Relaxed point defects in Ag2BeSiS4 (I-4)

Each is one defect in a periodic cell, named by the atoms that it adds and removes. Nearby atoms may have rearranged, and its site needn't be the most stable one. Unless it was free, the lattice is the bulk crystal's, which may come from another functional.

One S vacancy (Ag12Be6S23Si6, charge +2), loosely relaxed in r2SCAN:
47
Lattice="-8.4421 2.814 -4.8256 -2.814 8.4421 4.8256 2.814 8.4421 -4.8256" pbc="T T T"
Ag -5.639 8.463 -7.164
Si -2.859 11.255 -7.246
Ag -5.675 14.152 -7.197
S -7.019 12.225 -6.079
S -7.044 6.71 -5.962
S -4.118 10.11 -5.918
Be -5.895 10.754 -5.231
Ag -2.729 8.108 -4.986
Be -0.008 11.208 -4.832
Be -5.724 5.614 -4.738
S -1.086 9.698 -3.767
S -6.717 15.454 -3.706
S -6.768 4.214 -3.572
S -4.592 7.03 -3.609
S 1.078 6.989 -3.646
S -6.703 9.904 -3.58
Si -0.023 8.379 -2.463
Si -5.624 8.467 -2.406
Ag -8.486 11.332 -2.418
Ag -2.846 5.584 -2.319
Ag -2.42 11.015 -2.13
Si -5.967 14.661 -1.936
S -4.005 15.041 -1.433
S -1.363 1.781 -1.158
S -7.018 7.41 -1.164
S -1.424 7.387 -1.196
S -9.826 9.49 -1.221
S -4.218 9.54 -1.201
S -1.416 13.044 -1.214
S -4.269 3.791 -1.149
S -7.043 13.095 -1.101
Ag -5.264 5.855 -0.362
Ag -0.014 11.198 -0.106
Ag -0.042 5.647 0.047
Be -8.443 8.489 -0.011
Be -2.799 8.476 0.001
Ag -5.604 11.255 0.053
Be -2.773 14.011 0.066
S -7.433 9.898 1.149
S -1.814 4.195 1.191
S -3.836 7.109 1.228
S -1.756 9.9 1.186
S -3.879 12.679 1.217
Ag -5.582 8.653 2.313
Si -2.807 5.645 2.392
Si -2.801 11.288 2.438
Ag -2.8 8.399 4.788

One S vacancy (Ag12Be6S23Si6, charge -2), relaxed in r2SCAN:
47
Lattice="-8.4421 2.814 -4.8256 -2.814 8.4421 4.8256 2.814 8.4421 -4.8256" pbc="T T T"
Ag -5.679 14.078 -7.127
S -4.232 9.995 -6.333
S -7.084 6.713 -5.939
S -6.991 12.251 -5.906
Be -5.32 11.206 -5.027
Ag -3.862 13.221 -5.041
Be -5.664 5.651 -4.757
Be 0.002 11.242 -4.793
Ag -8.396 14.282 -4.796
Ag -8.43 8.557 -4.738
Ag -2.842 8.728 -4.669
S -6.538 9.862 -3.66
S -6.662 4.187 -3.6
S -4.542 7.043 -3.617
S -6.356 15.286 -3.65
S 1.161 7.024 -3.527
S -1.004 9.948 -3.474
Ag -4.266 11.807 -2.86
Ag -8.332 16.467 -2.639
Si -5.548 2.733 -2.463
Ag -2.837 5.574 -2.36
Si -5.559 8.446 -2.388
Si 0.057 8.474 -2.381
Ag -8.327 11.269 -2.383
Ag -2.772 16.757 -2.42
Si -5.313 13.917 -2.153
S -4.112 9.576 -1.287
S -1.458 13.068 -1.276
S -1.395 1.752 -1.195
S -4.238 3.827 -1.162
S -1.4 7.402 -1.216
S -9.773 9.457 -1.196
S -6.887 7.349 -1.133
S -7.115 13.136 -1.12
S -4.208 15.331 -0.893
Ag -5.533 11.383 -0.126
Be -8.327 8.375 0.017
Be -2.763 8.484 -0.002
Ag -11.221 11.232 -0.012
Be -2.734 14.191 0.026
S -3.828 7.02 1.096
S -7.25 9.851 1.112
S -1.729 4.24 1.197
S -1.7 9.898 1.198
S -3.797 12.701 1.215
Si -2.815 5.666 2.399
Si -2.797 11.266 2.431

One S vacancy (Ag12Be6S23Si6, charge +1, atomic moments summing to 0.6 μB), loosely relaxed in r2SCAN:
47
Lattice="-8.4421 2.814 -4.8256 -2.814 8.4421 4.8256 2.814 8.4421 -4.8256" pbc="T T T"
Ag -5.687 8.438 -7.329
Si -2.877 11.284 -7.242
S -7.032 12.203 -6.145
S -7.076 6.708 -5.987
S -4.191 10.133 -5.987
Be -5.922 10.772 -5.231
Ag -2.771 8.23 -4.932
Be -5.713 5.63 -4.761
Ag -8.291 13.91 -4.784
Be -5.641 16.955 -4.764
S -1.097 9.742 -3.779
S 1.001 6.985 -3.743
S -6.663 15.49 -3.661
S -6.78 4.226 -3.599
S -4.623 7.046 -3.564
S -6.713 9.912 -3.574
Si -0.056 8.364 -2.514
Ag -2.856 5.547 -2.36
Ag -8.451 5.739 -2.366
Si -5.632 8.483 -2.373
Ag -8.408 11.439 -2.366
Ag -2.409 11.058 -2.079
Ag -3.081 16.819 -2.15
S -3.832 14.423 -1.889
Si -5.879 14.856 -1.772
S -1.446 1.765 -1.242
S -1.457 7.397 -1.227
S -9.755 9.543 -1.229
S -4.232 9.57 -1.168
S -4.323 3.846 -1.109
S -7.023 7.439 -1.118
S -1.182 12.971 -1.117
S -7.038 13.187 -1.086
Ag -5.325 5.878 -0.199
Be -2.771 13.954 -0.116
Be -2.819 2.802 -0.037
Ag -0.023 5.689 -0.013
Be -2.809 8.48 0.022
Ag -5.685 11.326 0.014
S -1.762 4.207 1.156
S -7.385 9.904 1.236
S -1.756 9.902 1.185
S -3.869 12.681 1.164
S -3.794 7.126 1.298
Si -2.725 5.653 2.401
Si -2.834 11.288 2.41
Ag -2.837 8.417 4.751

One S vacancy (Ag12Be6S23Si6, charge -1, atomic moments summing to 0.6 μB), relaxed in r2SCAN:
47
Lattice="-8.4421 2.814 -4.8256 -2.814 8.4421 4.8256 2.814 8.4421 -4.8256" pbc="T T T"
Ag -5.563 8.166 -7.417
Ag -5.609 14.071 -7.094
S -4.198 10.041 -6.215
S -7.044 6.689 -5.958
S -6.979 12.263 -5.915
Be -5.441 11.147 -4.98
Ag -3.833 13.299 -4.856
Be -5.601 5.634 -4.797
Ag -8.438 8.5 -4.776
Be -0.001 11.262 -4.764
Ag -2.765 8.616 -4.69
S -6.568 9.834 -3.652
S -6.457 15.367 -3.674
S -6.637 4.202 -3.614
S -4.51 7.018 -3.617
S 1.149 7.037 -3.587
S -1.006 9.934 -3.482
Ag -4.283 11.765 -2.75
Si -5.554 2.769 -2.43
Si -5.545 8.42 -2.4
Si 0.066 8.465 -2.398
Ag -8.36 11.264 -2.395
Ag -2.822 5.544 -2.317
Si -5.364 13.995 -2.33
S -4.113 9.57 -1.294
S -1.462 13.05 -1.314
S -1.417 1.789 -1.204
S -1.37 7.401 -1.209
S -9.794 9.481 -1.195
S -7.02 13.093 -1.188
S -4.31 3.876 -1.074
S -6.89 7.365 -1.111
S -4.189 15.267 -1.025
Ag -5.568 11.316 -0.081
Be -8.348 8.429 -0.005
Be -2.74 8.475 0.001
Ag -11.225 11.285 -0.025
Ag -0.003 11.448 -0.001
Be -2.735 14.145 -0.012
S -3.82 6.999 1.061
S -1.704 4.221 1.224
S -7.269 9.856 1.169
S -1.706 9.895 1.194
S -3.808 12.7 1.201
Si -2.807 5.662 2.383
Ag -5.518 8.332 2.385
Si -2.795 11.272 2.423

One Ag vacancy (Ag11Be6S24Si6, charge -1), loosely relaxed in r2SCAN:
47
Lattice="-8.4421 2.814 -4.8256 -2.814 8.4421 4.8256 2.814 8.4421 -4.8256" pbc="T T T"
Ag -5.596 11.311 -9.568
Ag -5.619 8.439 -7.254
S -6.971 12.347 -6.113
S -7.034 6.683 -6.005
S -4.206 10.21 -6.042
Be -5.64 11.282 -4.89
Ag -8.397 14.036 -4.892
Be -5.645 5.612 -4.79
Ag -2.813 8.457 -4.832
Be 0.031 11.278 -4.772
Ag -8.486 8.405 -4.739
S -6.651 9.854 -3.679
S -4.576 12.667 -3.655
S -6.662 15.472 -3.664
S -4.567 7.046 -3.64
S 1.037 7.029 -3.636
S -1.037 9.822 -3.64
S -6.695 4.282 -3.55
Si -5.625 2.841 -2.443
Ag -2.837 5.617 -2.378
Si -5.655 8.433 -2.414
Si 0.031 8.449 -2.384
Ag -8.437 11.219 -2.432
Ag -2.794 11.262 -2.433
Si -5.634 14.062 -2.436
S -7.105 7.364 -1.313
S -1.398 1.774 -1.179
S -4.217 3.84 -1.155
S -1.401 7.389 -1.182
S -9.883 9.51 -1.173
S -4.219 9.491 -1.207
S -7.051 13.028 -1.205
S -1.415 13.031 -1.188
S -4.232 15.106 -1.195
Ag -5.671 5.686 -0.077
Be -8.42 8.43 -0.066
Be -2.819 8.439 -0.007
Ag -5.634 11.264 -0.007
Be -2.819 14.067 -0.002
S -3.865 7.025 1.181
S -7.393 9.841 1.178
S -1.761 9.857 1.183
S -3.861 12.656 1.198
S -1.72 4.155 1.308
Si -2.802 5.603 2.392
Ag -5.621 8.45 2.414
Si -2.804 11.255 2.423

One Si vacancy (Ag12Be6S24Si5, charge -4), loosely relaxed in r2SCAN:
47
Lattice="-8.4421 2.814 -4.8256 -2.814 8.4421 4.8256 2.814 8.4421 -4.8256" pbc="T T T"
Ag -5.618 11.248 -9.615
Ag -5.532 8.103 -7.396
Si -2.82 11.203 -7.209
Ag -5.754 14.141 -6.913
S -4.191 10.053 -6.068
S -7.116 6.637 -5.933
S -7.056 12.21 -5.901
Ag -2.779 8.228 -4.958
Be -5.708 5.46 -4.755
Be -5.424 11.173 -4.792
Be -5.79 16.979 -4.847
Ag -8.359 14.191 -4.669
Ag -3.06 14.034 -4.632
S -6.518 15.517 -3.769
S -6.657 9.804 -3.666
S -4.648 7.017 -3.594
S -0.984 9.816 -3.644
S -4.664 12.526 -3.599
S 1.171 6.984 -3.495
S -6.805 4.227 -3.427
Ag -2.805 11.271 -2.688
Ag -2.825 5.549 -2.574
Si 0.058 8.432 -2.395
Si -5.625 8.451 -2.389
Ag -8.22 11.415 -2.296
Ag -2.93 16.842 -2.26
S -9.848 9.633 -1.366
S -1.453 7.399 -1.263
S -1.414 1.742 -1.235
S -4.225 3.857 -1.173
S -4.232 9.54 -1.171
S -1.372 13.057 -1.24
S -4.122 15.037 -1.176
S -7.041 7.503 -1.145
S -7.134 13.212 -1.116
Ag -5.692 11.479 -0.177
Be -2.737 14.248 -0.052
Be -2.803 2.803 -0.022
Ag -0.029 5.694 -0.022
Be -2.842 8.469 -0.033
S -3.881 7.01 1.078
S -7.395 9.925 1.132
S -3.772 12.663 1.14
S -1.745 4.217 1.185
S -1.758 9.856 1.161
Si -2.83 5.664 2.358
Si -2.808 11.259 2.387

One Si vacancy (Ag12Be6S24Si5, charge -3, atomic moments summing to 0.7 μB), relaxed in r2SCAN:
47
Lattice="-8.4421 2.814 -4.8256 -2.814 8.4421 4.8256 2.814 8.4421 -4.8256" pbc="T T T"
Ag -5.63 11.25 -9.625
Ag -5.459 8.162 -7.345
Si -2.831 11.199 -7.211
Ag -5.722 14.133 -7.007
S -7.085 6.638 -5.956
S -4.199 10.072 -6.016
S -7.071 12.258 -5.914
Ag -2.729 8.256 -4.917
Be -5.682 5.464 -4.774
Be -5.51 11.213 -4.8
Ag -8.427 14.211 -4.751
Be -5.75 16.936 -4.842
Ag -2.971 14.044 -4.712
S -6.56 15.45 -3.792
S -4.594 12.561 -3.66
S -4.637 7.025 -3.614
S -6.681 9.833 -3.648
S -1.001 9.82 -3.634
S -6.788 4.215 -3.457
S 1.171 6.991 -3.485
Ag -2.831 5.551 -2.56
Ag -2.811 11.295 -2.548
Si 0.044 8.428 -2.388
Si -5.63 8.457 -2.411
Ag -8.307 11.434 -2.283
Ag -2.929 16.828 -2.247
S -1.45 7.389 -1.25
S -9.844 9.597 -1.322
S -1.412 1.743 -1.233
S -4.227 3.843 -1.184
S -7.033 7.479 -1.161
S -4.235 9.537 -1.179
S -1.399 13.076 -1.238
S -4.14 15.023 -1.178
S -7.102 13.175 -1.123
Ag -5.704 11.432 -0.151
Be -2.806 2.796 -0.025
Ag -0.008 5.668 -0.027
Be -2.833 8.464 -0.035
Be -2.76 14.246 -0.015
S -3.88 7.03 1.104
S -3.784 12.662 1.143
S -1.756 4.22 1.178
S -7.407 9.885 1.156
S -1.76 9.857 1.157
Si -2.821 5.67 2.357
Si -2.807 11.262 2.389

One interstitial S atom (Ag12Be6S25Si6, charge -2), loosely relaxed in r2SCAN:
49
Lattice="-8.4421 2.814 -4.8256 -2.814 8.4421 4.8256 2.814 8.4421 -4.8256" pbc="T T T"
Ag -5.023 8.497 -7.037
S -7.038 12.395 -6.086
S -4.082 10.34 -5.946
S -7.57 6.339 -5.156
Ag -2.704 8.443 -4.982
Be -5.631 11.372 -4.882
Be -5.634 5.699 -4.812
S -6.47 15.463 -3.971
S -6.493 4.093 -3.66
S -4.519 7.105 -3.699
S 1.045 7.197 -3.654
S -6.643 9.925 -3.738
S -4.575 12.679 -3.659
S -1.103 9.94 -3.627
S -9.395 15.355 -3.055
Ag -8.423 5.581 -2.621
Ag -2.814 5.679 -2.454
Si -5.599 8.508 -2.523
Si -0.033 8.509 -2.461
Ag -8.462 11.27 -2.512
Si -5.614 14.199 -2.534
Si -5.452 2.768 -2.448
Ag -2.876 11.259 -2.371
Ag -2.869 16.767 -2.324
S -7.043 7.448 -1.399
S -7.162 13.185 -1.389
S -1.54 1.733 -1.281
S -1.562 13.141 -1.342
S -4.155 3.893 -1.205
S -1.473 7.501 -1.239
S -9.909 9.543 -1.237
S -4.302 9.545 -1.191
S -4.284 15.041 -1.188
Ag 0.002 5.829 -0.175
Be -8.35 8.524 -0.153
Ag -0.233 11.107 -0.241
Ag -5.729 5.631 -0.143
Ag -5.729 11.501 -0.123
Ag -0.011 0.131 -0.03
Be -2.787 2.809 -0.02
Be -2.953 8.448 0.018
Be -2.218 13.654 0.638
S -3.98 7.004 1.09
S -7.257 9.82 1.116
S -1.837 4.319 1.152
S -3.941 12.647 1.238
S -1.942 9.708 1.256
Si -2.894 5.665 2.365
Si -2.705 11.369 2.52

One interstitial S atom (Ag12Be6S25Si6, charge -1, atomic moments summing to 0.7 μB), loosely relaxed in r2SCAN:
49
Lattice="-8.4421 2.814 -4.8256 -2.814 8.4421 4.8256 2.814 8.4421 -4.8256" pbc="T T T"
Ag -4.906 8.555 -7.208
S -7.043 12.421 -6.098
S -4.101 10.363 -5.957
S -7.514 6.452 -5.305
Ag -2.71 8.451 -5.002
Be -5.644 11.382 -4.886
Be -5.614 5.691 -4.828
S -6.461 15.427 -3.971
S -6.527 4.13 -3.7
S -4.529 7.118 -3.73
S -6.641 9.925 -3.743
S -4.564 12.675 -3.663
S 1.058 7.182 -3.597
S -1.117 9.941 -3.639
S -9.409 15.361 -2.983
Ag -8.396 5.58 -2.737
Ag -2.839 5.699 -2.475
Si -5.603 8.505 -2.525
Si -0.049 8.528 -2.454
Ag -8.458 11.254 -2.519
Si -5.588 14.17 -2.508
Si -5.485 2.807 -2.449
Ag -2.886 11.276 -2.374
Si -0.06 14.081 -2.429
Ag -2.906 16.774 -2.345
S -7.043 7.432 -1.406
S -7.152 13.166 -1.388
S -1.532 1.701 -1.258
S -1.497 7.504 -1.254
S -4.161 3.916 -1.222
S -9.894 9.534 -1.228
S -4.3 9.532 -1.189
S -1.48 13.057 -1.242
S -4.261 15.032 -1.175
Be -8.348 8.518 -0.164
Ag -5.719 5.652 -0.125
Ag -5.728 11.461 -0.143
Ag -0.023 0.086 -0.012
Be -2.814 2.81 -0.033
Ag -0.092 5.899 -0.036
Be -2.959 8.422 0.006
Ag -0.124 11.113 -0.047
Be -2.256 13.674 0.671
S -3.968 6.984 1.14
S -7.295 9.844 1.118
S -1.828 4.284 1.16
S -1.93 9.713 1.227
S -3.967 12.637 1.239
Si -2.792 11.302 2.484

One interstitial Ag atom (Ag13Be6S24Si6, charge +1), loosely relaxed in r2SCAN:
49
Lattice="-8.4421 2.814 -4.8256 -2.814 8.4421 4.8256 2.814 8.4421 -4.8256" pbc="T T T"
Ag -5.626 14.026 -7.264
Ag -4.353 8.414 -7.132
Ag -7.026 8.463 -7.037
S -7.086 12.326 -6.038
S -4.129 10.365 -5.897
S -7.233 6.489 -5.833
Ag -2.875 14.048 -4.856
Be -5.592 5.581 -4.835
Be -5.706 11.288 -4.828
Ag -2.73 8.41 -4.743
S -6.641 15.233 -3.893
S 0.924 7.252 -3.836
S -4.582 7.036 -3.702
S -6.686 9.818 -3.7
S -6.638 4.215 -3.634
S -1.143 9.969 -3.612
S -4.562 12.583 -3.638
Ag -2.786 5.671 -2.484
Si -5.631 8.424 -2.463
Si -5.639 13.973 -2.472
Ag -2.881 16.799 -2.472
Si -5.56 2.861 -2.419
Si -0.086 8.545 -2.449
Ag -8.469 11.157 -2.44
Si -0.042 14.057 -2.413
Ag -2.867 11.28 -2.293
S -7.042 7.381 -1.264
S -7.094 12.983 -1.271
S -1.548 1.684 -1.214
S -4.167 3.94 -1.234
S -1.452 7.435 -1.238
S -9.895 9.469 -1.173
S -4.27 9.465 -1.194
S -1.444 13.05 -1.156
S -4.301 15.079 -1.232
Be -8.437 8.419 -0.084
Ag -11.174 11.346 -0.054
Be -2.856 2.838 -0.022
Be -2.885 8.412 -0.014
Ag -0.218 11.162 -0.038
Ag -5.678 11.261 -0.049
Be -2.885 14.066 -0.041
Ag -0.186 5.74 0.15
S -1.803 4.185 1.232
S -3.902 6.983 1.16
S -7.418 9.83 1.174
S -1.848 9.766 1.232
S -3.884 12.617 1.171
Si -2.934 11.152 2.425

One interstitial Be atom (Ag12Be7S24Si6, charge +2), relaxed in r2SCAN:
49
Lattice="-8.4421 2.814 -4.8256 -2.814 8.4421 4.8256 2.814 8.4421 -4.8256" pbc="T T T"
Ag -5.52 10.964 -9.387
Ag -5.598 8.452 -7.326
S -7.028 6.694 -6.029
S -4.202 10.215 -6.045
S -7.009 12.329 -6.041
Be -5.615 5.624 -4.888
Be -5.617 11.269 -4.866
Ag -8.42 8.416 -4.782
Ag -2.833 8.478 -4.81
Ag -8.39 14.089 -4.816
Be -0.01 11.251 -4.691
Ag -2.844 14.201 -4.661
S -6.685 4.211 -3.699
S -4.579 7.018 -3.696
S -6.627 9.84 -3.685
S -4.54 12.661 -3.67
S -6.607 15.519 -3.674
S 0.97 6.992 -3.616
S -1.074 9.841 -3.627
Be -2.755 2.859 -2.559
Si -5.594 8.435 -2.468
Ag -8.397 11.212 -2.477
Si -5.614 14.068 -2.469
Si -5.672 2.831 -2.446
Ag -8.408 5.629 -2.431
Ag -2.771 5.89 -2.415
Si 0.006 8.465 -2.396
Ag -2.809 11.281 -2.391
Si 0.029 14.045 -2.376
Ag -2.795 16.638 -2.418
S -1.493 1.767 -1.281
S -4.119 3.858 -1.301
S -7.051 13.028 -1.28
S -6.988 7.376 -1.245
S -9.773 9.481 -1.212
S -4.181 9.453 -1.22
S -1.41 13.026 -1.155
S -1.338 7.423 -1.115
S -4.288 15.103 -1.147
Ag -5.638 11.245 -0.278
Be -8.362 8.4 -0.086
Be -2.852 14.099 -0.062
Be -2.777 8.451 0.005
S -1.749 4.204 1.21
S -3.783 7.006 1.184
S -1.724 9.849 1.186
S -7.258 9.917 1.241
S -3.973 12.555 1.257
Si -2.732 11.219 2.421

One interstitial Be atom (Ag12Be7S24Si6, charge +1, atomic moments summing to 0.6 μB), loosely relaxed in r2SCAN:
49
Lattice="-8.4421 2.814 -4.8256 -2.814 8.4421 4.8256 2.814 8.4421 -4.8256" pbc="T T T"
Ag -5.543 8.565 -7.288
Ag -5.797 14.155 -7.054
S -7.011 6.76 -6.122
S -4.243 10.309 -5.979
S -7.069 12.301 -5.951
Be -5.697 5.702 -4.863
Ag -8.388 8.492 -4.884
Ag -2.812 8.572 -4.833
Be -5.659 11.26 -4.781
Ag -8.4 14.161 -4.814
Be 0.06 11.295 -4.73
Ag -2.733 14.011 -4.712
Ag -8.276 19.592 -4.706
S -4.566 7.079 -3.715
S 1.063 7.076 -3.685
S -6.903 4.501 -3.631
S -6.69 9.85 -3.594
S -1.004 9.889 -3.649
S -4.583 12.673 -3.604
S -6.612 15.505 -3.606
Ag -2.83 16.275 -2.658
Si -5.852 2.907 -2.597
Ag -2.814 5.73 -2.462
Be -3.085 2.286 -2.374
Si -5.589 8.439 -2.438
Si 0.037 8.469 -2.432
Ag -8.477 11.275 -2.39
Ag -2.788 11.269 -2.445
Si -5.643 14.057 -2.37
S -4.129 3.776 -1.375
S -1.427 1.779 -1.3
S -6.917 7.307 -1.201
S -1.374 7.408 -1.248
S -4.179 9.493 -1.221
S -7.092 13.026 -1.18
S -1.373 13.056 -1.227
S -9.713 9.441 -1.147
S -4.3 15.092 -1.066
Be -2.741 8.48 -0.07
Ag -5.627 11.273 -0.073
Be -8.271 8.319 -0.023
Be -2.787 14.083 -0.024
S -3.664 6.98 1.117
S -1.717 9.87 1.15
S -3.862 12.652 1.135
S -1.677 4.251 1.155
S -7.116 9.669 1.285
Si -2.743 11.297 2.333
Si -2.7 5.613 2.438

One interstitial Si atom (Ag12Be6S24Si7, charge +4), loosely relaxed in r2SCAN:
49
Lattice="-8.4421 2.814 -4.8256 -2.814 8.4421 4.8256 2.814 8.4421 -4.8256" pbc="T T T"
Ag -5.575 8.457 -7.238
Si -2.858 11.267 -7.245
Ag -5.677 14.064 -7.241
S -7.052 6.713 -6.068
S -4.318 10.308 -6.049
S -7.081 12.333 -6.012
Ag -8.439 2.853 -4.803
Be -5.768 5.668 -4.816
Ag -8.368 8.55 -4.803
Be -5.649 11.366 -4.843
Be -5.666 16.827 -4.839
Ag -2.909 8.817 -4.707
Si -2.537 5.346 -4.282
S -4.691 7.206 -3.807
S -0.97 9.844 -3.673
S -6.68 4.243 -3.637
S 1.123 7.016 -3.618
S -6.664 9.961 -3.598
S -4.5 12.69 -3.607
S -6.708 15.422 -3.593
Ag -8.648 11.014 -2.627
Ag -2.75 11.21 -2.459
Si -5.599 14.061 -2.47
Si 0.027 8.427 -2.442
Si -5.684 8.523 -2.385
Ag -3.364 5.915 -2.108
S -1.404 7.34 -1.256
S -4.138 9.463 -1.271
S -1.354 12.983 -1.299
S -1.417 1.75 -1.185
S -4.199 3.818 -1.196
S -7.041 7.386 -1.21
S -9.887 9.472 -1.116
S -6.857 13.038 -0.93
S -4.324 15.076 -0.921
Ag -5.615 5.624 -0.126
Be -2.535 14.085 -0.068
Be -2.74 2.839 0.033
Be -2.775 8.407 -0.023
Ag -0.01 11.262 0.004
Ag -5.723 10.768 0.075
S -3.687 12.428 0.831
S -1.677 4.27 1.126
S -3.839 7.003 1.136
S -1.739 9.842 1.183
S -7.499 9.709 1.324
Ag -5.457 8.562 2.169
Si -2.745 5.62 2.374
Si -2.779 11.154 2.488

One interstitial Si atom (Ag12Be6S24Si7, charge +2), loosely relaxed in r2SCAN:
49
Lattice="-8.4421 2.814 -4.8256 -2.814 8.4421 4.8256 2.814 8.4421 -4.8256" pbc="T T T"
Ag -5.621 8.436 -7.249
Si -2.862 11.258 -7.188
S -7.052 6.685 -6.064
S -7.042 12.309 -6.072
S -4.304 10.215 -6.028
Ag -8.353 8.51 -4.856
Be -5.673 11.293 -4.854
Be -5.755 5.682 -4.787
Ag -2.887 8.573 -4.751
Be -5.664 16.867 -4.816
Si -2.506 5.313 -4.159
S 1.09 6.996 -3.664
S -4.769 7.209 -3.724
S -0.982 9.805 -3.717
S -4.557 12.664 -3.666
S -6.675 4.214 -3.63
S -6.749 9.984 -3.586
S -6.71 15.443 -3.632
Si 0.019 8.415 -2.461
Ag -2.786 11.172 -2.533
Si -5.627 14.043 -2.507
Ag -8.445 5.651 -2.422
Si -5.725 8.55 -2.397
Ag -8.48 11.229 -2.31
Ag -3.324 5.914 -1.942
S -1.326 12.975 -1.378
S -1.418 1.776 -1.26
S -7.071 7.435 -1.179
S -1.389 7.393 -1.212
S -4.201 9.497 -1.228
S -4.297 3.813 -1.072
S -9.873 9.481 -1.128
S -6.943 13.069 -1.069
S -4.275 15.01 -1.069
Ag 0.009 11.259 -0.086
Be -2.538 14.03 -0.125
Ag -0.021 0.052 -0.017
Be -2.761 2.829 -0.006
Ag -5.628 5.758 0.037
Be -2.754 8.47 -0.008
Ag -5.751 11.008 0.021
S -3.554 12.35 0.761
S -1.671 4.256 1.098
S -3.796 7.067 1.176
S -1.637 9.792 1.21
S -7.457 9.775 1.309
Si -2.709 5.631 2.34
Ag -5.577 8.434 2.316
Si -2.742 11.157 2.406

One interstitial Si atom (Ag12Be6S24Si7, charge +3, atomic moments summing to 0.7 μB), loosely relaxed in r2SCAN:
49
Lattice="-8.4421 2.814 -4.8256 -2.814 8.4421 4.8256 2.814 8.4421 -4.8256" pbc="T T T"
Ag -5.638 11.306 -9.613
Ag -5.589 8.441 -7.232
Si -2.862 11.269 -7.213
Ag -5.663 14.064 -7.249
S -7.051 6.703 -6.063
S -4.321 10.279 -6.041
S -7.069 12.326 -6.028
Be -5.761 5.676 -4.802
Ag -8.353 8.547 -4.811
Be -5.66 11.343 -4.845
Be -5.673 16.829 -4.825
Ag -2.909 8.74 -4.711
Si -2.518 5.324 -4.265
S -4.734 7.215 -3.775
S -0.964 9.828 -3.697
S -6.672 4.235 -3.632
S 1.105 7 -3.629
S -6.693 9.988 -3.58
S -4.518 12.682 -3.634
S -6.707 15.417 -3.596
Ag -8.638 11.027 -2.544
Ag -2.762 11.186 -2.507
Si -5.6 14.044 -2.477
Si 0.026 8.423 -2.447
Si -5.704 8.534 -2.39
Ag -3.322 5.928 -2.069
S -4.158 9.472 -1.256
S -1.357 12.979 -1.345
S -1.401 1.774 -1.197
S -4.228 3.821 -1.157
S -7.059 7.41 -1.198
S -1.397 7.37 -1.231
S -9.907 9.463 -1.092
S -6.867 13.041 -0.962
S -4.305 15.047 -0.969
Ag -5.615 5.671 -0.073
Be -2.535 14.064 -0.095
Be -2.747 2.845 0.021
Be -2.767 8.435 -0.012
Ag -0.004 11.28 -0.047
Ag -5.748 10.813 0.064
S -3.633 12.384 0.786
S -1.675 4.273 1.116
S -3.826 7.027 1.149
S -1.69 9.829 1.192
S -7.504 9.72 1.334
Ag -5.456 8.587 2.177
Si -2.737 5.623 2.363
Si -2.763 11.163 2.451

One interstitial Si atom (Ag12Be6S24Si7, charge +1, atomic moments summing to 0.5 μB), loosely relaxed in r2SCAN:
49
Lattice="-8.4421 2.814 -4.8256 -2.814 8.4421 4.8256 2.814 8.4421 -4.8256" pbc="T T T"
Ag -5.644 8.476 -7.265
Si -2.935 11.241 -7.121
S -7.003 6.668 -6.068
S -7.053 12.37 -6.05
S -4.397 10.252 -5.943
Ag -8.31 8.508 -4.894
Be -5.641 5.692 -4.819
Ag -2.842 8.557 -4.807
Be -5.719 11.355 -4.785
Be -5.771 16.858 -4.812
Si -2.9 4.197 -3.837
S 1.187 7.137 -3.746
S -4.699 7.212 -3.71
S -0.984 9.86 -3.702
S -6.784 15.395 -3.675
S -6.62 4.221 -3.645
S -6.778 10.003 -3.555
S -4.578 12.724 -3.631
Si 0.072 8.466 -2.501
Ag -2.774 11.283 -2.52
Ag -8.395 5.626 -2.447
Si -5.708 8.557 -2.425
Si -5.576 14.155 -2.445
Ag -8.396 11.389 -2.19
Ag -3.236 5.916 -2.109
S -1.452 1.874 -1.398
S -1.361 13.102 -1.384
S -1.326 7.375 -1.3
S -4.145 9.519 -1.27
S -7.094 7.483 -1.2
S -9.863 9.529 -1.194
S -4.217 15.22 -1.175
S -6.877 13.113 -1.058
S -4.398 3.821 -0.983
Ag -0.103 11.298 -0.162
Be -2.629 14.25 -0.177
Be -2.684 8.453 -0.107
Be -2.783 2.858 -0.029
Ag -5.697 5.797 -0.007
Ag -5.716 10.28 0.379
S -3.5 12.662 0.9
S -3.729 7.034 1.029
S -1.644 4.242 1.088
S -1.637 9.787 1.174
S -7.687 9.577 1.534
Si -2.694 5.648 2.291
Si -2.7 11.233 2.307
Ag -5.424 8.259 2.416
Ag -2.791 8.653 4.675

S in place of one Ag atom (Ag11Be6S25Si6, charge +1), loosely relaxed in r2SCAN:
48
Lattice="-8.4421 2.814 -4.8256 -2.814 8.4421 4.8256 2.814 8.4421 -4.8256" pbc="T T T"
S -6.282 13.793 -7.354
Ag -5.617 8.336 -7.228
S -4.242 10.234 -6.124
S -7.22 12.449 -6.067
S -7.064 6.669 -5.95
Ag -2.901 8.435 -4.949
Be -0.055 11.126 -4.904
Ag -8.398 2.854 -4.759
Be -5.589 5.638 -4.805
Be -5.458 11.278 -4.805
Ag -8.48 8.379 -4.713
Ag -8.533 14.249 -4.557
S -1.154 9.801 -3.699
S -6.607 9.899 -3.724
S -4.508 12.731 -3.692
S -6.589 15.5 -3.664
S -6.579 4.207 -3.626
S 1.066 7.035 -3.621
S -4.527 7.053 -3.633
Si -5.55 2.801 -2.452
Si -0.106 8.396 -2.52
Ag -2.835 5.627 -2.361
Si -5.572 8.494 -2.438
Ag -8.367 11.228 -2.44
Ag -2.821 11.305 -2.421
Si -5.592 14.078 -2.424
Si -0.01 14.118 -2.27
S -7.03 7.463 -1.339
S -1.407 1.709 -1.206
S -4.162 9.526 -1.199
S -7.016 13.042 -1.225
S -1.441 13.036 -1.151
S -4.203 15.12 -1.178
S -4.213 3.848 -1.145
S -1.353 7.38 -1.135
S -9.815 9.521 -1.146
Ag -5.664 5.751 -0.148
Be -8.33 8.455 -0.034
Be -2.79 8.464 -0.002
Ag -5.597 11.296 -0.031
Be -2.841 14.077 0.043
S -3.776 6.932 1.135
S -7.288 9.827 1.19
S -1.755 9.833 1.238
S -3.867 12.666 1.235
S -1.831 4.058 1.34
Ag -5.561 8.339 2.369
Si -2.82 11.248 2.441
